Relaxed point defects in ScNi4As2 (P42/mnm)

Each is one defect in a periodic cell, named by the atoms that it adds and removes. Nearby atoms may have rearranged, and its site needn't be the most stable one. Unless it was free, the lattice is the bulk crystal's, which may come from another functional.

One interstitial He atom (As8HeNi16Sc4), relaxed in r2SCAN with the lattice free:
29
Lattice="-0.0006 0.0016 7.4803 7.0674 -0.066 18.7001 -0.0685 7.0672 -18.6992" pbc="T T T"
As 1.465 5.492 -9.39
Ni 0.986 4.165 -7.512
Ni 2.783 5.973 -7.507
As 1.555 5.402 -5.617
Ni 1 4.14 -3.753
Ni 2.818 5.96 -3.753
Ni 0.538 2.47 -1.881
Ni 4.48 6.419 -1.879
As 1.929 1.99 -0.041
As 4.966 5.031 -0.042
Ni 0.567 2.431 1.834
Ni 4.526 6.392 1.834
Sc 3.445 3.513 1.85
As 1.906 1.973 3.735
As 4.984 5.052 3.736
Ni 2.406 0.604 5.598
Sc 3.446 3.513 5.583
Ni 6.354 4.549 5.599
Ni 2.367 0.633 9.316
Ni 6.324 4.589 9.314
Ni 4.073 1.068 11.205
Ni 5.89 2.887 11.207
As 5.427 1.531 13.048
Ni 4.106 1.052 14.93
Ni 5.907 2.852 14.928
As 5.336 1.624 16.821
Sc 7.015 -0.055 18.749
Sc 7.015 -0.057 22.124
He 7.005 -0.06 24.009
